Relaxed structures: amorphous SiO2/HfO2 with an oxide layer of 75% Ce and 25% Zr

Each slab has the added oxide between SiO2 below and HfO2 above. Learned potentials melted, quenched and relaxed it. DFT then relaxed only its middle, for up to 12 steps.

A slab (Ce6Hf24O112Si24Zr2), relaxed in r2SCAN:
168
Lattice="10.5 0 0 0 10.5 0 0 0 29" pbc="T T F"
O 1.528 5.65 5.025
O 10.086 7.745 5.124
O 2.357 2.89 5.226
O 7.409 8.107 5.213
O 4.692 8.739 5.166
O 2.846 0.21 5.274
O 0.362 1.265 5.3
O 3.949 4.829 5.65
O 2.122 8.178 5.645
Si 0.961 7.053 5.707
O 8.904 10.155 5.694
Si 1.901 1.433 5.788
Si 2.369 4.428 5.78
Si 8.849 8.543 5.846
O 8.444 2.309 5.926
O 6.804 4.389 5.939
Si 3.306 9.261 5.872
Si 5.981 8.136 5.976
Si 9.491 1.085 6.146
Si 5.364 5.053 6.42
O 5.612 6.641 6.46
Si 8.04 3.655 6.749
O 9.398 4.539 7.001
O 1.598 4.3 7.236
O 0.579 6.617 7.224
O 6.166 9.104 7.284
O 1.927 1.31 7.421
O 8.875 8.168 7.42
O 3.611 9.394 7.472
O 9.86 1.13 7.733
Si 0.256 5.11 7.739
O 5.057 4.369 7.851
O 7.438 3.297 8.226
Si 4.966 9.235 8.363
Si 0.757 1.27 8.537
Si 9.522 9.022 8.831
O 0.382 10.05 8.972
O 4.839 7.88 9.235
O 0.018 5.194 9.303
O 5.512 10.416 9.29
Si 4.891 4.048 9.407
O 8.156 9.633 9.547
O 0.792 2.205 9.813
Si 7.546 3.065 9.817
O 10.124 7.848 9.78
O 3.55 3.653 10.037
O 7.212 1.554 10.081
Si 6.908 0.003 10.166
O 6.243 3.992 10.263
Si 10.146 6.343 10.392
O 8.954 3.302 10.549
Si 4.741 7.636 10.847
O 8.658 6.124 10.943
O 3.575 6.512 10.988
Si 10.148 2.31 11.095
O 9.687 0.813 11.415
O 0.871 6.301 11.441
O 6.195 7.151 11.367
O 4.155 1.19 11.512
O 4.2 8.985 11.537
O 6.439 10.194 11.693
Ce 2.714 2.675 12.104
Si 2.383 6.197 12.067
Si 7.651 6.795 12.073
O 0.538 2.978 12.234
Si 4.834 10.365 12.16
Ce 0.062 9.57 12.43
O 2.732 4.785 12.742
O 8.365 8.124 12.678
O 1.779 0.185 13.002
O 7.408 5.595 13.111
O 2.336 7.47 13.09
O 4.616 10.391 13.743
O 9.706 9.916 14.113
O 3.274 2.361 14.214
O 7.122 0.997 14.318
O 5.843 3.607 14.302
Si 2.453 7.469 14.718
Ce 7.6 9.4 14.658
Zr 2.847 0.367 14.78
Si 6.61 2.343 15.031
Hf 7.2 5.199 15.009
O 6.695 7.255 15.125
O 3.491 6.301 15.194
O 0.973 7.299 15.282
O 3.075 8.838 15.299
O 0.985 1.346 15.42
O 7.968 3.145 15.514
Ce 3.705 4.021 15.627
O 9.1 5.487 15.562
O 1.478 4.375 15.72
Ce 10.244 2.736 15.986
O 5.54 2.001 16.236
O 5.901 9.585 16.284
O 5.549 5.125 16.386
Hf 0.243 5.88 16.431
Ce 5.034 7.552 16.516
O 8.561 9.641 16.57
O 3.176 0.655 16.843
Hf 5.275 0.484 17.509
O 10.44 4.245 17.735
O 9.989 1.577 17.934
O 3.86 3.691 18.04
O 6.673 6.815 18.072
O 4.064 9.097 18.142
O 4.003 6.491 18.232
O 0.218 6.788 18.263
Hf 8.935 10.339 18.306
O 7.279 3.969 18.387
O 7.052 0.961 18.521
Zr 5.542 4.92 18.521
O 0.473 9.719 18.552
Hf 2.462 10.264 18.599
O 4.176 0.978 19.224
Hf 0.112 5.037 19.558
O 8.844 8.749 19.577
Hf 7.419 2.608 19.749
Hf 0.136 2.042 19.814
Hf 3.52 2.742 19.814
O 1.569 3.535 19.845
Hf 7.278 7.483 19.815
Hf 4.076 7.731 19.793
Hf 0.361 8.009 19.834
O 2.288 8.745 19.988
O 5.77 8.751 20.049
O 5.465 3.306 20.093
O 9.279 3.515 20.116
O 1.907 1.027 20.199
O 8.968 0.934 20.303
O 5.521 6.122 20.323
O 1.62 6.233 20.331
O 9.075 6.25 20.32
O 0.201 2.144 21.94
O 3.702 2.143 21.942
O 7.204 2.145 21.941
O 0.204 7.392 21.939
O 3.703 7.393 21.937
O 7.202 7.395 21.939
O 0.207 4.867 22.136
O 3.705 4.866 22.136
O 7.205 4.868 22.135
O 0.209 10.118 22.137
O 3.705 10.116 22.137
O 7.205 10.118 22.136
Hf 1.957 0.731 22.427
Hf 5.455 0.732 22.426
Hf 8.957 0.731 22.424
Hf 1.956 5.981 22.423
Hf 5.455 5.982 22.423
Hf 8.956 5.981 22.422
Hf 0.205 3.395 23.524
Hf 3.705 3.396 23.526
Hf 7.205 3.396 23.524
Hf 0.206 8.645 23.523
Hf 3.705 8.644 23.524
Hf 7.204 8.646 23.523
O 1.953 2.103 23.896
O 5.455 2.103 23.896
O 8.955 2.099 23.896
O 8.955 4.541 23.947
O 8.954 7.349 23.894
O 1.957 7.353 23.893
O 5.453 7.352 23.894
O 8.956 9.79 23.947
O 1.956 4.544 23.953
O 5.456 4.543 23.95
O 1.956 9.793 23.955
O 5.455 9.793 23.952

A slab (Ce6Hf24O112Si24Zr2), relaxed in r2SCAN:
168
Lattice="10.5 0 0 0 10.5 0 0 0 30" pbc="T T F"
O 2.196 9.582 5.485
O 3.457 1.497 5.624
O 4.907 9.695 5.643
O 2.229 6.995 5.77
O 3.56 4.339 5.867
O 10.252 8.343 6
Si 3.481 10.419 6.055
Si 1.383 8.343 6.204
O 7.583 8.795 6.255
Si 2.72 5.62 6.534
Si 3.714 2.834 6.554
Si 6.082 9.27 6.72
O 9.355 0.16 6.84
O 10.402 2.577 6.765
O 1.267 4.969 6.854
Si 9.071 9.065 6.911
O 5.261 2.635 7.074
O 6.335 0.138 7.535
Si 0.986 3.529 7.529
Si 9.438 1.567 7.621
O 5.471 8.047 7.584
O 2.467 2.821 7.651
O 3.37 10.364 7.696
O 7.912 2.169 7.774
O 3.667 6.087 7.78
O 1.453 8.596 7.81
Si 6.341 1.71 7.89
O 9.073 8.654 8.5
Si 4.519 7.212 8.592
Si 2.511 9.425 8.713
O 0.241 3.894 8.902
O 10.253 1.353 9.015
O 9.43 6.233 9.24
O 3.45 8.221 9.303
O 5.879 1.84 9.412
O 5.343 6.56 9.831
Si 9.017 7.694 9.774
O 1.78 10.286 9.822
Si 10.091 4.928 9.98
Si 0.719 0.933 10.233
O 7.549 7.761 10.434
O 1.603 2.222 10.664
O 4.731 10.278 10.701
Si 5.419 1.26 10.815
O 0.832 5.484 10.879
O 10.039 8.244 10.919
O 8.972 4.347 10.987
Si 6.269 7.028 11.101
O 4.273 2.264 11.355
O 10.446 0.298 11.522
O 6.734 1.214 11.745
Si 2.759 2.583 11.737
O 2.931 8.467 11.902
Si 4.328 9.29 11.932
O 5.462 8.133 12.037
O 2.712 4.14 12.139
O 6.694 5.894 12.148
Si 10.158 9.307 12.125
Si 1.35 5.02 12.334
O 2.346 1.634 13.016
Ce 8.281 4.604 13.048
O 8.8 9.384 12.98
O 0.278 4.098 13.097
Si 7.288 1.664 13.204
O 8.818 2.216 13.248
O 1.701 6.369 13.162
Si 2.124 7.937 13.218
O 0.772 8.844 13.207
O 4.25 10.274 13.23
O 6.506 3.022 13.616
Si 3.348 0.829 14.082
O 7.067 0.406 14.184
Si 7.895 9.505 14.299
Ce 0.321 2.179 14.478
O 3.066 8.081 14.511
O 6.869 8.272 14.516
O 4.252 1.925 14.774
O 9.236 5.379 14.846
Ce 5.128 6.949 14.863
O 6.667 5.171 14.988
O 2.262 0.262 15.136
Zr 5.272 3.558 15.239
O 4.084 5.222 15.166
O 1.306 3.638 15.661
O 8.562 9.539 15.773
O 9.84 1.489 16.037
O 4.969 9.185 16.176
Ce 0.565 5.432 16.334
Hf 7.916 5.456 16.576
Ce 2.957 9.276 16.716
O 5.958 3.001 16.93
O 6.266 7.01 16.913
Zr 6.933 9.093 16.854
O 9.302 6.852 16.981
O 2.205 7.284 16.974
O 9.278 4.093 17.123
O 6.962 0.223 18.056
Ce 9.507 1.93 18.174
O 0.914 0.469 18.441
O 3.899 0.47 18.428
O 0.648 5.769 18.612
Hf 5.756 1.888 18.74
O 0.84 3.089 18.665
O 7.539 5.655 18.653
O 4.101 5.82 18.733
O 4.057 8.341 18.679
O 7.607 8.303 18.705
O 3.994 3.014 18.774
O 7.599 2.766 18.892
O 0.587 8.283 18.865
Hf 2.373 1.765 19.123
Hf 5.802 6.89 19.06
Hf 2.364 6.987 19.085
Hf 9.416 7.058 19.056
O 9.232 0.316 19.903
Hf 0.581 4.38 20.249
Hf 4.088 9.72 20.213
Hf 0.531 9.778 20.171
Hf 7.524 9.769 20.176
O 5.803 0.385 20.322
Hf 7.649 4.282 20.252
Hf 4.1 4.412 20.256
O 9.362 5.598 20.427
O 2.319 5.537 20.508
O 5.886 5.532 20.52
O 2.348 0.346 20.561
O 5.806 3.042 20.616
O 5.821 8.307 20.614
O 2.331 3.04 20.744
O 9.425 3.101 20.666
O 2.406 8.314 20.667
O 9.277 8.388 20.68
O 0.592 4.227 22.347
O 4.091 4.226 22.349
O 7.593 4.228 22.348
O 0.591 9.475 22.329
O 4.088 9.474 22.329
O 7.59 9.475 22.331
O 0.593 1.704 22.538
O 4.096 1.701 22.538
O 7.595 1.704 22.539
O 0.592 6.949 22.53
O 4.093 6.949 22.532
O 7.592 6.949 22.531
Hf 2.345 2.818 22.834
Hf 5.844 2.818 22.835
Hf 9.343 2.819 22.834
Hf 2.342 8.066 22.814
Hf 5.843 8.066 22.814
Hf 9.343 8.065 22.814
Hf 0.594 0.229 23.917
Hf 4.094 0.228 23.917
Hf 7.594 0.229 23.918
Hf 0.592 5.485 23.927
Hf 4.092 5.486 23.928
Hf 7.592 5.486 23.928
O 2.34 4.194 24.303
O 5.842 4.194 24.302
O 9.341 4.194 24.303
O 2.341 6.635 24.347
O 5.842 6.636 24.349
O 9.342 6.635 24.349
O 2.344 9.441 24.282
O 5.841 9.44 24.281
O 9.345 9.438 24.282
O 2.344 1.379 24.354
O 5.846 1.378 24.356
O 9.344 1.378 24.356

A slab (Ce6Hf24O112Si24Zr2), relaxed in r2SCAN:
168
Lattice="10.5 0 0 0 10.5 0 0 0 30" pbc="T T F"
O 2.8 1.732 5.489
O 3.78 4.45 5.582
O 2.109 9.531 5.722
O 5.702 6.305 5.837
O 2.849 6.98 5.914
Si 4.111 5.93 6.233
Si 3.501 2.99 6.271
O 8.087 7.658 6.308
Si 2.239 0.499 6.42
O 0.204 7.961 6.62
Si 1.842 8.138 6.563
O 8.111 5.045 6.71
Si 7.133 6.383 6.709
O 0.777 1.049 6.847
O 4.866 2.257 6.761
O 9.102 10.183 6.825
O 8.94 2.442 7.134
Si 9.228 8.556 7.077
Si 9.775 1.052 7.434
O 2.535 3.349 7.536
O 3.264 0.193 7.701
Si 8.142 3.76 7.735
O 4.159 5.885 7.857
O 6.579 3.515 8.013
O 2.259 8.384 8.132
Si 5.511 2.351 8.236
O 6.653 6.576 8.252
O 4.837 8.443 8.266
Si 3.508 9.333 8.595
Si 5.133 6.892 8.7
O 8.918 8.432 8.668
O 6.283 1.079 8.882
O 9.939 0.973 9.054
Si 2.794 3.078 9.105
O 8.663 4.085 9.246
O 4.367 2.756 9.305
O 1.868 1.805 9.613
O 2.348 4.326 10.044
Si 9.992 8.726 10.003
O 0.822 9.727 9.997
Si 0.633 0.872 10.146
O 4.975 6.5 10.244
O 3.628 9.641 10.169
Si 6.332 1.095 10.551
Si 8.025 3.794 10.695
O 7.243 2.377 10.893
O 10.394 7.402 10.862
O 7.234 7.606 10.859
O 9.054 9.573 10.979
O 7.015 4.971 11.15
O 6.703 10.174 11.195
O 4.874 1.226 11.294
Si 6.242 6.389 11.255
O 0.02 1.389 11.573
O 9.351 3.716 11.579
Si 7.702 8.976 11.55
Si 3.848 10.419 11.56
Si 2.33 4.581 11.654
O 1.654 5.979 12.048
O 2.582 0.765 12.082
O 3.777 4.293 12.307
Si 0.262 6.789 12.348
Si 10.38 2.779 12.398
O 1.412 3.402 12.401
O 5.671 6.665 12.731
O 4.431 9.596 12.818
O 9.559 5.874 12.921
O 8.056 8.604 13.082
Ce 3.592 2.246 13.336
O 0.583 7.789 13.621
O 9.775 2.92 13.895
O 6.779 3.991 14.205
Hf 8.766 4.669 14.34
O 5.707 1.323 14.371
Ce 5.229 5.54 14.443
Si 7.727 7.991 14.507
O 7.453 6.428 14.801
Zr 4.652 10.018 14.792
O 3.163 0.805 14.874
O 3.773 3.838 14.866
O 6.498 8.881 15.049
O 4.076 8.098 15.497
O 9.934 5.822 15.639
Zr 0.314 7.642 15.589
O 8.835 8.411 15.677
Ce 6.846 2.238 15.959
O 8.241 3.994 16.307
O 2.052 6.473 16.288
O 1.745 8.95 16.483
O 4.926 5.463 16.602
Si 2.954 7.841 16.589
O 5.579 0.031 16.752
O 8.288 0.6 16.781
O 1.824 2.583 16.757
Hf 3.473 3.658 16.786
Hf 7.218 9.404 16.906
O 4.903 2.456 17.177
Ce 8.56 5.847 17.499
O 10.334 7.289 17.838
Ce 1.572 0.796 17.855
O 6.774 7.566 17.94
O 3.474 7.531 18.132
O 10.19 9.969 18.438
O 3.475 10.129 18.402
O 7.028 2.119 18.466
O 10.211 4.729 18.485
O 3.437 4.812 18.542
O 6.819 4.929 18.563
Ce 1.429 6.037 18.57
Hf 5.209 6.145 18.583
Hf 5.073 0.94 18.751
O 6.931 10.074 18.84
Hf 8.703 0.913 18.942
O 10.491 1.997 18.881
O 3.071 2.035 19.023
O 8.658 7.59 19.988
Hf 10.336 8.758 20.026
Hf 3.35 8.889 20.004
Hf 6.919 3.522 20.059
Hf 10.153 3.566 20.142
O 1.582 7.555 20.057
O 5.143 7.58 20.075
Hf 6.952 8.549 20.14
Hf 3.536 3.552 20.178
O 5.225 2.363 20.258
O 8.545 2.297 20.438
O 1.588 4.479 20.475
O 5.118 4.906 20.484
O 1.636 10.05 20.496
O 4.977 10.151 20.521
O 8.591 4.788 20.594
O 8.709 10.098 20.588
O 3.362 3.661 22.2
O 6.862 3.66 22.202
O 10.361 3.662 22.203
O 3.362 8.91 22.201
O 6.861 8.911 22.201
O 10.361 8.912 22.2
O 3.362 0.937 22.396
O 6.862 0.938 22.398
O 10.362 0.939 22.397
O 3.362 6.188 22.398
O 6.863 6.187 22.398
O 10.363 6.19 22.394
Hf 1.611 5.076 22.685
Hf 5.112 5.076 22.685
Hf 8.612 5.075 22.685
Hf 1.611 10.326 22.682
Hf 5.112 10.325 22.685
Hf 8.611 10.327 22.685
Hf 3.362 2.411 23.784
Hf 6.862 2.413 23.786
Hf 10.362 2.411 23.786
Hf 3.362 7.662 23.785
Hf 6.863 7.66 23.785
Hf 10.362 7.66 23.783
O 1.611 1.265 24.208
O 5.112 1.265 24.209
O 8.612 1.267 24.21
O 1.615 3.706 24.157
O 5.108 3.706 24.158
O 8.609 3.707 24.16
O 1.611 6.515 24.21
O 5.113 6.515 24.21
O 8.614 6.515 24.21
O 1.61 8.956 24.156
O 5.111 8.956 24.158
O 8.611 8.956 24.158

A slab (Ce6Hf24O112Si24Zr2), relaxed in r2SCAN:
168
Lattice="10.5 0 0 0 10.5 0 0 0 30" pbc="T T F"
O 2.996 5.014 5.325
O 5.366 3.873 5.726
O 5.246 6.572 5.666
Si 4.455 5.193 6.028
O 0.257 4.085 6.29
O 7.318 8.254 6.261
Si 1.819 4.564 6.393
O 7.016 1.911 6.465
O 10.146 8.079 6.615
O 3.101 0.407 6.846
Si 5.887 7.631 6.751
O 2.465 3.141 6.914
Si 5.922 2.995 6.986
O 4.772 8.794 7.003
O 1.563 6.036 7.056
Si 8.675 8.676 7.098
O 8.685 10.321 7.147
O 2.119 8.527 7.432
Si 8.118 1.306 7.499
Si 0.922 7.451 7.495
Si 3.167 1.871 7.594
O 9.255 2.443 7.61
Si 3.418 9.474 7.579
O 4.739 2.2 7.742
Si 10.026 3.853 7.743
O 4.248 5.209 7.686
O 6.521 4.073 8.077
O 9.201 5.213 8.143
O 6.17 6.789 8.124
O 8.483 7.932 8.524
Si 5.619 5.339 8.596
O 7.323 1.287 8.913
O 0.644 3.569 8.897
O 2.486 1.594 9.05
Si 9.276 6.598 9.042
O 0.328 7.123 8.989
O 3.622 9.763 9.182
Si 2.646 0.268 9.982
O 1.085 10.212 9.989
O 5.289 5.156 10.204
Si 8.088 1.752 10.254
O 8.953 3.137 10.305
O 9.237 0.578 10.412
Si 0.08 3.404 10.413
O 8.91 6.486 10.613
Si 0.273 0.604 11.067
O 0.718 2.148 11.178
O 0.316 4.766 11.22
O 7.017 1.796 11.42
O 2.948 0.517 11.511
O 6.993 9.659 11.53
Ce 8.88 8.875 11.585
O 4.103 3.113 11.666
Si 5.002 4.453 11.752
Si 9.829 5.842 11.883
Si 6.743 0.496 12.443
O 6.456 4.189 12.428
O 0.152 7.168 12.391
O 0.011 10.267 12.392
O 4.199 5.399 12.845
O 5.266 0.631 12.932
O 8.746 5.357 12.913
Hf 3.568 1.705 13.002
O 8.01 0.783 13.437
O 8.683 8.651 13.515
Ce 7.825 3.211 13.724
O 1.971 4.185 13.664
O 9.982 3.049 13.789
O 2.334 6.816 13.781
O 1.647 1.676 14.013
Si 3.048 5.372 14
Si 0.845 7.369 13.966
Si 0.989 3.11 14.41
O 0.97 8.907 14.448
O 4.718 2.828 14.454
Ce 8.159 6.775 14.705
Ce 10.088 10.473 14.741
O 10.356 6.538 14.906
O 6.125 7.015 14.86
O 3.77 0.51 15.018
O 7.94 4.559 15.398
Si 4.9 1.635 15.505
O 6.379 0.999 15.558
O 3.312 5.315 15.626
O 9.139 1.567 16.039
O 0.985 3.403 16.042
O 9.14 9.02 16.226
Ce 4.962 6.847 16.685
O 1.084 0.53 16.834
Zr 3.038 0.107 16.869
O 4.273 1.81 17.031
O 7.81 6.819 16.962
Hf 7.515 0.893 17.2
O 4.347 9.073 17.166
Hf 7.643 4.666 17.397
O 5.701 5.069 17.432
O 6.855 2.791 17.462
Hf 2.176 4.803 17.472
Si 8.392 8.28 17.467
Hf 0.011 2.146 17.586
O 7.107 9.291 17.68
O 0.639 5.971 17.951
O 3.26 6.456 18.091
O 9.177 3.592 18.31
O 9.169 0.756 18.521
O 1.289 3.288 18.612
O 6.186 0.827 18.842
O 3.642 3.88 18.765
O 9.144 7.894 18.848
O 3.43 0.135 18.921
Hf 5.335 2.731 18.97
O 5.455 7.494 19.047
Hf 5.308 9.543 19.008
O 7.603 5.439 19.368
Hf 0.37 6.842 19.656
O 1.808 8.315 19.963
Hf 3.55 6.925 20.086
O 6.849 3.096 20.178
Hf 8.648 3.76 20.313
O 1.998 5.57 20.31
Hf 8.665 0.087 20.379
Zr 2.536 3.344 20.397
O 7.038 9.281 20.392
O 1.65 1.529 20.516
Ce 7.134 7.083 20.464
Hf 2.424 10.241 20.571
O 4.284 2.247 20.713
O 9.727 5.598 20.825
O 4.242 9.043 20.783
O 9.466 1.987 20.864
O 4.857 5.724 20.913
O 9.949 9.285 20.878
O 3.215 0.312 22.484
O 8.466 0.312 22.474
O 3.216 3.791 22.483
O 8.467 3.789 22.475
O 3.229 7.3 22.479
O 8.48 7.301 22.47
O 0.496 0.303 22.68
O 5.744 0.302 22.679
O 0.497 3.796 22.68
O 5.745 3.796 22.679
O 0.507 7.299 22.67
O 5.755 7.3 22.667
Hf 4.628 2.05 22.97
Hf 9.88 2.048 22.963
Hf 4.64 5.549 22.961
Hf 9.893 5.547 22.957
Hf 9.892 9.049 22.955
Hf 4.64 9.05 22.963
Hf 1.97 0.3 24.071
Hf 7.223 0.301 24.062
Hf 1.972 3.795 24.07
Hf 7.223 3.796 24.063
Hf 1.978 7.298 24.064
Hf 7.23 7.299 24.055
O 8.517 2.05 24.443
O 3.274 5.548 24.434
O 8.524 5.548 24.425
O 3.274 9.051 24.435
O 8.525 9.052 24.424
O 0.822 2.048 24.493
O 3.266 2.051 24.452
O 6.075 2.05 24.492
O 0.833 5.552 24.488
O 6.085 5.553 24.483
O 0.832 9.046 24.486
O 6.086 9.047 24.485

A slab (Ce6Hf24O112Si24Zr2), relaxed in r2SCAN:
168
Lattice="10.5 0 0 0 10.5 0 0 0 30" pbc="T T F"
O 10.183 8.895 5.491
O 0.717 1.18 5.714
O 10.373 3.712 5.84
O 9.416 6.224 5.762
O 7.665 4.291 6.112
O 4.187 0.811 6.209
Si 0.645 10.102 6.186
O 5.076 3.48 6.254
Si 9.2 7.764 6.257
O 7.568 8.087 6.311
O 2.205 9.547 6.342
O 2.51 2.918 6.391
Si 9.216 4.729 6.416
Si 0.905 2.618 6.517
O 4.89 8.663 6.664
Si 3.995 2.358 6.783
O 5.842 6.102 6.822
Si 6.223 4.49 6.86
Si 3.746 9.859 6.883
Si 6.169 7.696 7.12
O 10.27 10.38 7.52
O 9.73 7.758 7.792
O 9.373 4.705 8.046
O 0.59 2.769 8.137
O 4.166 2.169 8.403
O 6.368 3.982 8.388
O 2.918 5.73 8.422
Si 9.988 9.17 8.533
O 3.679 10.112 8.503
O 6.127 0.39 8.685
O 6.428 7.874 8.743
Si 10.389 3.931 9.059
Si 4.596 0.791 9.166
O 0.977 9.071 9.154
O 8.571 9.499 9.21
Si 7.196 3.469 9.724
Si 2.376 5.553 9.837
Si 7.311 0.018 9.866
O 8.9 3.542 10.034
O 1.002 4.558 10.029
O 7.231 1.835 10.272
Si 6.58 7.932 10.34
Si 1.352 8.417 10.595
O 4.266 0.842 10.749
O 1.771 6.842 10.733
O 6.29 9.495 10.709
O 5.572 6.762 10.792
O 6.301 4.198 10.916
O 3.565 5.015 11.007
O 8.036 7.739 11.08
O 2.655 9.178 11.144
O 8.488 10.498 11.332
Si 5.163 5.325 11.353
O 10.488 8.648 11.445
Si 3.151 0.111 11.682
O 1.86 1.083 11.751
Si 8.933 8.915 11.796
Zr 8.449 2.018 12.123
O 10.309 2.332 12.529
Si 1.311 1.968 12.987
O 5.112 5.539 12.996
Ce 2.258 5.418 13.244
O 3.635 10.377 13.201
O 2.294 3.233 13.254
O 5.906 8.107 13.283
O 8.77 8.871 13.39
O 7.524 0.917 13.578
O 7.973 3.329 13.64
O 0.31 5.459 13.644
O 7.628 6.029 13.749
Si 6.139 6.618 13.823
O 0.75 8.669 14.198
O 1.269 1.156 14.41
Ce 5.68 9.937 14.44
Si 7.376 2.171 14.674
Si 9.722 8.745 14.717
O 5.784 2.184 14.898
Hf 2.312 9.728 14.879
Ce 9.15 5.271 15.045
O 3.519 8.149 15.088
O 2.873 5.114 15.204
O 5.689 6.664 15.401
Ce 3.608 2.438 15.621
O 9.213 7.495 15.638
O 3.953 0.31 15.673
O 9.47 10.045 15.677
O 8.417 2.056 15.893
O 6.744 9.414 16.034
Zr 10.419 1.393 16.352
Hf 3.29 6.678 16.446
O 1.404 10.239 16.602
O 10.09 3.859 16.731
O 7.587 5.315 16.654
O 1.508 7.407 16.794
O 1.667 2.539 16.856
Si 6.231 6.172 16.875
O 4.582 2.768 17.297
O 4.86 5.417 17.251
Ce 8.331 9.091 17.595
O 6.39 7.421 17.939
O 9.796 0.691 18.105
Hf 1.613 8.881 18.111
O 3.517 7.813 18.215
Hf 1.196 4.037 18.269
O 2.771 5.34 18.381
O 10.149 8.503 18.511
Ce 8.543 4.133 18.567
O 10.232 5.63 18.551
O 6.57 10.248 18.606
O 3.225 10.284 18.679
Hf 4.509 4.022 18.858
Hf 4.907 9.137 18.929
O 6.513 4.819 18.986
O 2.672 2.984 19.345
O 10.456 3.078 19.476
O 8.034 2.35 19.62
O 8.186 7.737 19.793
O 5.06 2.362 19.945
O 1.498 7.947 20.026
Hf 6.625 1.084 20.139
Hf 3.176 1.231 20.093
Hf 9.936 1.241 20.062
Hf 6.654 6.517 20.116
Hf 2.983 6.573 20.116
Hf 10.107 6.901 20.061
O 4.973 7.754 20.318
O 1.282 0.443 20.477
O 8.386 0.045 20.649
O 4.605 5.244 20.565
O 1.352 5.435 20.615
O 8.451 5.37 20.588
O 4.848 10.423 20.609
O 3.085 1.264 22.233
O 6.584 1.261 22.234
O 10.09 1.266 22.235
O 3.083 6.513 22.232
O 6.587 6.51 22.229
O 10.095 6.516 22.233
O 3.081 3.986 22.43
O 6.583 3.984 22.426
O 10.085 3.987 22.426
O 3.086 9.237 22.433
O 6.584 9.234 22.427
O 10.087 9.236 22.432
Hf 1.333 5.103 22.716
Hf 4.832 5.098 22.712
Hf 8.333 5.099 22.714
Hf 4.834 10.35 22.718
Hf 8.334 10.348 22.719
Hf 1.336 10.352 22.719
Hf 3.08 2.513 23.819
Hf 6.581 2.512 23.818
Hf 10.084 2.515 23.819
Hf 3.085 7.762 23.818
Hf 6.584 7.76 23.816
Hf 10.087 7.764 23.82
O 1.334 1.222 24.192
O 4.832 1.217 24.191
O 8.33 1.217 24.19
O 1.33 3.664 24.245
O 4.833 3.658 24.24
O 8.332 3.659 24.241
O 1.334 6.47 24.192
O 4.836 6.465 24.185
O 8.335 6.467 24.185
O 1.337 8.912 24.248
O 4.836 8.907 24.243
O 8.333 8.909 24.244
